Relaxed structures from a DFT study of P on Si's site at the perfect screw dislocation in SiC (F-43m)

They can include metastable forms and reference structures, such as a clean host or a free molecule. Learned potentials proposed many of the starting structures, and made any amorphous part.

The defect in the perfect supercell (C288PSi287), relaxed in r2SCAN:
576
Lattice="16.0065 -15.0911 0 16.0065 15.0911 0 0 0 12.3218" pbc="T T T"
C 16.007 -13.204 0
Si 17.786 -12.575 0
C 12.45 -10.691 0
C 17.787 -10.688 -0.001
Si 14.229 -10.061 0
Si 19.565 -10.06 0
C 8.893 -8.176 0
C 14.229 -8.175 0
Si 10.672 -7.546 0
Si 16.007 -7.545 -0.001
Si 21.344 -7.546 0.001
C 10.672 -5.66 0
C 16.009 -5.659 -0.001
Si 7.114 -5.031 0
Si 12.45 -5.031 0
Si 17.786 -5.029 -0.001
Si 23.122 -5.019 0.016
C 7.114 -3.145 0
C 12.45 -3.144 0
C 17.785 -3.143 -0.001
C 23.119 -3.143 0
C 28.457 -3.143 0.002
Si 3.559 -2.515 0
Si 8.893 -2.516 0
Si 14.227 -2.515 -0.001
Si 19.561 -2.513 0
Si 24.889 -2.52 0.017
C 3.557 -0.629 0
C 8.893 -0.629 0
C 14.228 -0.628 0
C 19.563 -0.628 0
C 30.234 -0.629 0.001
Si 0.002 0.002 0
Si 5.336 -0.001 0
Si 10.671 -0.001 0
Si 16.006 0.001 0
Si 21.34 0.002 0
Si 26.679 -0.001 0.002
C 5.336 1.887 0
C 10.671 1.887 -0.001
C 16.006 1.887 0
C 21.342 1.886 0
C 26.678 1.882 0
Si 7.114 2.513 -0.001
Si 12.45 2.514 0
Si 17.784 2.516 0
Si 23.12 2.514 0
Si 28.457 2.515 0.001
C 7.114 4.403 -0.001
C 12.449 4.404 0
C 17.785 4.402 0
C 23.121 4.399 0
Si 8.892 5.023 0
Si 14.229 5.029 0
Si 19.564 5.03 0
Si 24.899 5.03 0
C 8.892 6.917 0
C 14.227 6.918 0
C 19.563 6.917 0
Si 16.009 7.545 0
Si 21.343 7.545 0
C 16.005 9.432 0.001
C 21.342 9.431 0
Si 17.787 10.061 0.001
C 17.785 11.947 0
Si 14.236 12.58 0.001
Si 15.119 -12.575 1.541
C 15.118 -10.689 1.54
C 20.453 -10.689 1.54
Si 11.561 -10.061 1.54
Si 16.897 -10.06 1.54
C 11.561 -8.175 1.54
C 16.898 -8.174 1.539
C 22.232 -8.174 1.54
Si 8.004 -7.546 1.54
Si 13.339 -7.546 1.54
Si 18.675 -7.545 1.539
C 8.003 -5.66 1.54
C 13.34 -5.659 1.54
C 18.68 -5.659 1.537
C 24.01 -5.659 1.541
Si 9.782 -5.031 1.54
Si 15.118 -5.03 1.54
Si 20.455 -5.028 1.54
Si 25.774 -5.02 1.547
C 4.446 -3.144 1.54
C 9.782 -3.144 1.54
C 15.118 -3.143 1.54
C 20.453 -3.144 1.539
C 25.789 -3.143 1.542
Si 6.225 -2.516 1.54
Si 11.56 -2.516 1.54
Si 16.895 -2.514 1.54
Si 22.226 -2.511 1.545
Si 27.57 -2.51 1.545
C 0.889 -0.629 1.54
C 6.225 -0.629 1.54
C 11.56 -0.629 1.54
C 16.896 -0.628 1.54
C 22.232 -0.629 1.54
C 27.567 -0.629 1.541
Si 2.669 0 1.54
Si 8.003 -0.001 1.54
Si 13.338 0 1.54
Si 18.673 0.001 1.54
Si 24.009 -0.003 1.541
Si 29.348 0.002 1.542
C 2.668 1.887 1.54
C 8.003 1.887 1.54
C 13.338 1.888 1.54
C 18.674 1.887 1.54
C 24.012 1.882 1.538
C 29.346 1.886 1.541
Si 4.446 2.514 1.54
Si 9.782 2.513 1.54
Si 15.117 2.515 1.54
Si 20.452 2.516 1.54
Si 25.789 2.515 1.54
C 9.781 4.403 1.54
C 15.116 4.403 1.54
C 20.453 4.401 1.54
C 25.789 4.399 1.54
Si 6.224 5.028 1.541
Si 11.558 5.032 1.537
Si 16.896 5.03 1.541
Si 22.232 5.03 1.54
C 11.555 6.93 1.533
C 16.895 6.917 1.541
C 22.232 6.916 1.541
Si 8 7.542 1.544
Si 13.339 7.546 1.538
Si 18.675 7.545 1.541
C 13.326 9.433 1.534
C 18.673 9.432 1.541
Si 15.117 10.063 1.538
Si 20.453 10.06 1.541
C 15.116 11.947 1.541
Si 16.898 12.577 1.541
C 16.007 -13.205 3.08
Si 17.786 -12.576 3.08
C 12.45 -10.69 3.08
C 17.786 -10.689 3.08
Si 14.229 -10.06 3.08
Si 19.563 -10.062 3.08
C 8.893 -8.176 3.08
C 14.229 -8.174 3.08
C 19.564 -8.174 3.08
Si 10.672 -7.546 3.08
Si 16.007 -7.545 3.08
Si 21.34 -7.547 3.081
C 10.672 -5.66 3.08
C 16.009 -5.659 3.079
C 21.343 -5.659 3.08
Si 7.114 -5.031 3.081
Si 12.45 -5.03 3.08
Si 17.786 -5.03 3.079
Si 23.116 -5.028 3.085
C 7.114 -3.145 3.08
C 12.45 -3.144 3.08
C 17.786 -3.144 3.08
C 23.121 -3.144 3.08
C 28.456 -3.143 3.081
Si 3.558 -2.515 3.081
Si 8.893 -2.516 3.08
Si 14.228 -2.515 3.08
Si 19.561 -2.514 3.081
Si 24.896 -2.511 3.085
C 3.557 -0.629 3.08
C 8.893 -0.629 3.08
C 14.228 -0.627 3.08
C 19.564 -0.629 3.08
C 24.9 -0.629 3.081
C 30.235 -0.628 3.081
Si 0.002 0.001 3.081
Si 5.336 -0.001 3.08
Si 10.671 -0.001 3.08
Si 16.006 0.001 3.08
Si 21.341 0.002 3.081
Si 26.679 0.003 3.082
C 5.336 1.886 3.08
C 10.671 1.888 3.08
C 16.006 1.888 3.08
C 21.343 1.886 3.08
C 26.678 1.886 3.081
Si 7.114 2.513 3.08
Si 12.448 2.517 3.079
Si 17.785 2.516 3.081
Si 23.121 2.514 3.08
Si 28.457 2.517 3.081
C 7.114 4.402 3.08
C 12.447 4.408 3.078
C 17.784 4.402 3.081
C 23.122 4.399 3.08
Si 8.891 5.028 3.081
Si 14.227 5.032 3.08
Si 19.564 5.03 3.081
Si 24.9 5.03 3.081
C 8.892 6.917 3.08
C 14.224 6.92 3.079
C 19.563 6.917 3.081
Si 10.668 7.545 3.08
Si 16.006 7.546 3.08
Si 21.343 7.545 3.081
C 10.67 9.433 3.07
C 16.001 9.433 3.079
C 21.341 9.431 3.081
Si 12.449 10.065 3.08
Si 17.784 10.061 3.08
C 17.784 11.947 3.081
Si 14.23 12.579 3.082
Si 15.118 -12.575 4.621
C 15.118 -10.689 4.621
C 20.453 -10.69 4.62
Si 11.561 -10.06 4.621
Si 16.896 -10.06 4.62
C 11.561 -8.175 4.621
C 16.897 -8.174 4.62
C 22.231 -8.175 4.62
Si 8.004 -7.546 4.621
Si 13.34 -7.545 4.62
Si 18.674 -7.546 4.62
C 8.003 -5.66 4.621
C 13.341 -5.659 4.62
C 18.675 -5.659 4.62
C 24.011 -5.66 4.62
Si 9.782 -5.031 4.621
Si 15.118 -5.03 4.62
Si 20.45 -5.029 4.62
Si 25.785 -5.027 4.62
C 4.446 -3.145 4.621
C 9.782 -3.144 4.62
C 15.118 -3.143 4.62
C 20.453 -3.144 4.62
C 25.789 -3.144 4.621
Si 6.225 -2.516 4.621
Si 11.56 -2.516 4.62
Si 16.895 -2.515 4.62
Si 22.228 -2.512 4.621
Si 27.568 -2.512 4.621
C 0.889 -0.629 4.621
C 6.225 -0.629 4.62
C 11.56 -0.628 4.62
C 16.896 -0.628 4.62
C 22.232 -0.629 4.621
C 27.567 -0.629 4.621
Si 2.669 0 4.621
Si 8.003 -0.001 4.62
Si 13.338 0.001 4.62
Si 18.673 0.001 4.62
Si 24.009 0.002 4.621
Si 29.347 0.002 4.621
C 2.668 1.886 4.62
C 8.003 1.886 4.62
C 13.337 1.89 4.62
C 18.674 1.887 4.621
C 24.011 1.885 4.621
C 29.346 1.887 4.621
Si 4.446 2.514 4.62
Si 9.781 2.514 4.62
Si 15.117 2.516 4.62
Si 20.453 2.516 4.621
Si 25.789 2.516 4.621
C 9.781 4.402 4.62
C 15.115 4.404 4.62
C 20.453 4.401 4.621
C 25.789 4.401 4.621
Si 6.223 5.028 4.62
Si 11.558 5.031 4.62
Si 16.895 5.031 4.621
Si 22.232 5.029 4.621
C 11.557 6.921 4.62
C 16.893 6.918 4.621
C 22.232 6.915 4.621
Si 8.001 7.543 4.62
Si 13.337 7.547 4.621
Si 18.674 7.546 4.621
C 13.334 9.434 4.621
C 18.671 9.432 4.621
Si 15.116 10.063 4.621
Si 20.452 10.06 4.621
C 15.117 11.948 4.621
Si 16.897 12.577 4.621
C 16.007 -13.205 6.161
Si 17.786 -12.576 6.161
C 12.45 -10.69 6.161
C 17.786 -10.689 6.161
Si 14.229 -10.06 6.161
Si 19.563 -10.062 6.16
C 8.893 -8.176 6.161
C 14.229 -8.174 6.161
C 19.564 -8.174 6.16
Si 10.672 -7.546 6.161
Si 16.007 -7.545 6.161
Si 21.34 -7.547 6.159
C 10.672 -5.66 6.161
C 16.009 -5.659 6.161
C 21.343 -5.659 6.16
Si 7.114 -5.031 6.161
Si 12.45 -5.03 6.16
Si 17.786 -5.03 6.161
Si 23.116 -5.029 6.155
C 7.114 -3.145 6.161
C 12.45 -3.144 6.16
C 17.786 -3.144 6.161
C 23.121 -3.144 6.161
C 28.456 -3.143 6.161
Si 3.558 -2.515 6.161
Si 8.893 -2.516 6.161
Si 14.228 -2.515 6.16
Si 19.561 -2.514 6.16
Si 24.896 -2.511 6.156
C 3.557 -0.629 6.161
C 8.893 -0.629 6.16
C 14.228 -0.627 6.16
C 19.564 -0.629 6.161
C 24.9 -0.63 6.162
C 30.235 -0.628 6.161
Si 0.002 0.001 6.161
Si 5.336 -0.001 6.161
Si 10.671 -0.001 6.16
Si 16.006 0.001 6.16
Si 21.341 0.002 6.161
Si 26.679 0.002 6.16
C 5.335 1.886 6.161
C 10.671 1.887 6.16
C 16.006 1.888 6.16
C 21.343 1.886 6.161
C 26.678 1.886 6.161
Si 7.114 2.513 6.16
Si 12.448 2.517 6.161
Si 17.784 2.516 6.161
Si 23.121 2.514 6.162
Si 28.457 2.516 6.161
C 7.114 4.401 6.16
C 12.447 4.407 6.162
C 17.784 4.402 6.161
C 23.122 4.399 6.162
Si 8.891 5.027 6.159
Si 14.227 5.031 6.161
Si 19.564 5.03 6.161
Si 24.9 5.03 6.161
C 8.892 6.917 6.16
C 14.224 6.92 6.162
C 19.563 6.917 6.161
Si 10.667 7.545 6.161
Si 16.006 7.546 6.162
Si 21.343 7.545 6.161
C 10.67 9.433 6.17
C 16 9.433 6.163
C 21.341 9.431 6.161
Si 12.449 10.065 6.161
Si 17.784 10.061 6.162
C 17.784 11.947 6.161
Si 14.23 12.579 6.16
Si 15.119 -12.575 7.701
C 15.118 -10.689 7.701
C 20.453 -10.689 7.701
Si 11.561 -10.061 7.701
Si 16.897 -10.06 7.701
C 11.561 -8.175 7.701
C 16.898 -8.174 7.701
C 22.232 -8.174 7.7
Si 8.004 -7.546 7.701
Si 13.339 -7.546 7.701
Si 18.675 -7.545 7.701
C 8.003 -5.66 7.701
C 13.34 -5.659 7.701
C 18.68 -5.659 7.703
C 24.01 -5.66 7.699
Si 9.782 -5.031 7.701
Si 15.118 -5.03 7.701
Si 20.455 -5.029 7.701
Si 25.773 -5.019 7.693
C 4.446 -3.144 7.701
C 9.782 -3.144 7.701
C 15.117 -3.143 7.701
C 20.453 -3.144 7.701
C 25.789 -3.143 7.7
Si 6.225 -2.516 7.701
Si 11.56 -2.516 7.701
Si 16.895 -2.514 7.7
Si 22.226 -2.512 7.697
Si 27.57 -2.51 7.697
C 0.889 -0.629 7.702
C 6.225 -0.629 7.701
C 11.56 -0.629 7.7
C 16.895 -0.628 7.701
C 22.232 -0.629 7.702
C 27.567 -0.629 7.701
Si 2.669 0 7.701
Si 8.003 -0.001 7.701
Si 13.338 0 7.7
Si 18.673 0.001 7.701
Si 24.01 -0.003 7.702
Si 29.348 0.002 7.7
C 2.668 1.887 7.701
C 8.003 1.887 7.701
C 13.338 1.888 7.7
C 18.674 1.887 7.701
C 24.012 1.881 7.704
C 29.346 1.886 7.701
Si 4.446 2.514 7.701
Si 9.782 2.513 7.7
Si 15.117 2.515 7.7
Si 20.452 2.516 7.701
Si 25.789 2.514 7.702
C 9.781 4.403 7.7
C 15.116 4.403 7.701
C 20.453 4.401 7.701
C 25.789 4.399 7.702
Si 6.224 5.028 7.699
Si 11.558 5.031 7.703
Si 16.896 5.03 7.701
Si 22.232 5.03 7.702
C 11.555 6.929 7.707
C 16.895 6.917 7.701
C 22.232 6.915 7.701
Si 8 7.541 7.696
Si 13.339 7.545 7.703
Si 18.675 7.545 7.701
C 13.325 9.433 7.708
C 18.673 9.432 7.701
Si 15.116 10.063 7.704
Si 20.453 10.06 7.701
C 15.116 11.947 7.701
Si 16.898 12.577 7.701
C 16.007 -13.205 9.242
Si 17.786 -12.575 9.241
C 12.45 -10.691 9.242
C 17.787 -10.688 9.241
Si 14.229 -10.061 9.241
Si 19.565 -10.06 9.241
C 8.893 -8.176 9.242
C 14.229 -8.175 9.241
C 19.568 -8.172 9.241
Si 10.672 -7.546 9.241
Si 16.007 -7.545 9.241
Si 21.344 -7.546 9.239
C 10.671 -5.66 9.241
C 16.009 -5.659 9.241
C 21.356 -5.658 9.248
Si 7.114 -5.031 9.241
Si 12.45 -5.031 9.241
Si 17.786 -5.029 9.241
Si 23.123 -5.02 9.226
C 7.114 -3.145 9.241
C 12.45 -3.144 9.241
C 17.785 -3.143 9.241
C 23.12 -3.143 9.241
C 28.457 -3.143 9.241
Si 3.559 -2.515 9.242
Si 8.893 -2.516 9.241
Si 14.227 -2.515 9.241
Si 19.561 -2.513 9.241
Si 24.89 -2.521 9.227
C 3.557 -0.629 9.241
C 8.893 -0.629 9.241
C 14.228 -0.628 9.241
C 19.563 -0.628 9.241
C 24.904 -0.642 9.249
C 30.234 -0.629 9.242
Si 0.002 0.002 9.242
Si 5.336 -0.001 9.241
Si 10.671 -0.001 9.241
Si 16.006 0 9.241
Si 21.34 0.002 9.241
Si 26.679 -0.001 9.24
C 5.336 1.887 9.241
C 10.671 1.887 9.241
C 16.006 1.887 9.241
C 21.342 1.886 9.242
C 26.678 1.882 9.242
Si 7.114 2.513 9.241
Si 12.449 2.514 9.241
Si 17.784 2.516 9.241
Si 23.12 2.514 9.242
Si 28.457 2.515 9.241
C 7.114 4.402 9.241
C 12.449 4.403 9.241
C 17.785 4.402 9.241
C 23.121 4.399 9.242
Si 8.892 5.023 9.24
Si 14.229 5.029 9.241
Si 19.564 5.03 9.242
Si 24.899 5.03 9.242
C 8.892 6.916 9.24
C 14.227 6.917 9.241
C 19.563 6.917 9.242
Si 16.009 7.545 9.241
Si 21.343 7.545 9.242
C 16.005 9.432 9.242
C 21.342 9.431 9.242
Si 17.787 10.061 9.241
C 17.785 11.947 9.242
Si 14.236 12.58 9.241
Si 10.665 7.531 9.251
C 10.641 9.453 9.293
Si 12.462 10.072 9.251
Si 15.118 -12.577 10.782
C 15.118 -10.691 10.781
C 20.457 -10.685 10.781
Si 11.561 -10.061 10.782
Si 16.896 -10.061 10.781
C 11.561 -8.176 10.782
C 16.898 -8.174 10.781
C 22.241 -8.162 10.781
Si 8.004 -7.546 10.782
Si 13.339 -7.546 10.781
Si 18.675 -7.545 10.781
C 8.003 -5.66 10.782
C 13.34 -5.66 10.781
C 18.679 -5.658 10.781
C 24.071 -5.637 10.781
Si 9.782 -5.031 10.781
Si 15.118 -5.03 10.781
Si 20.454 -5.027 10.781
P 25.788 -5.03 10.781
C 25.789 -3.208 10.782
C 4.446 -3.144 10.782
C 9.782 -3.145 10.781
C 15.117 -3.143 10.781
C 20.453 -3.143 10.781
Si 6.225 -2.516 10.782
Si 11.56 -2.516 10.781
Si 16.894 -2.514 10.781
Si 22.225 -2.511 10.781
Si 27.586 -2.52 10.782
C 0.89 -0.628 10.782
C 6.225 -0.629 10.781
C 11.56 -0.629 10.781
C 16.895 -0.628 10.781
C 22.231 -0.629 10.782
C 27.559 -0.642 10.782
Si 2.67 0.001 10.782
Si 8.004 -0.002 10.781
Si 13.338 0 10.781
Si 18.672 0.001 10.781
Si 24.008 -0.002 10.782
Si 29.347 -0.003 10.782
C 2.669 1.888 10.781
C 8.003 1.886 10.781
C 13.338 1.888 10.781
C 18.674 1.887 10.781
C 24.011 1.882 10.782
C 29.343 1.882 10.782
Si 4.448 2.516 10.781
Si 9.782 2.512 10.781
Si 15.117 2.515 10.781
Si 20.452 2.516 10.782
Si 25.789 2.514 10.782
C 9.782 4.402 10.781
C 15.117 4.402 10.781
C 20.453 4.401 10.782
C 25.789 4.399 10.782
Si 6.228 5.031 10.781
Si 11.561 5.023 10.781
Si 16.896 5.03 10.782
Si 22.231 5.03 10.782
C 11.561 6.917 10.781
C 16.895 6.917 10.782
C 22.231 6.916 10.782
Si 8.015 7.531 10.781
Si 13.344 7.542 10.782
Si 18.675 7.545 10.782
C 13.34 9.432 10.782
C 18.673 9.432 10.782
Si 15.125 10.062 10.782
Si 20.454 10.06 10.782
C 15.118 11.948 10.782
Si 16.9 12.578 10.782
C 19.568 -8.172 12.32
C 21.356 -5.658 12.315
C 24.903 -0.641 12.316
Si 10.665 7.531 12.312
C 10.641 9.454 12.27
Si 12.463 10.072 12.313
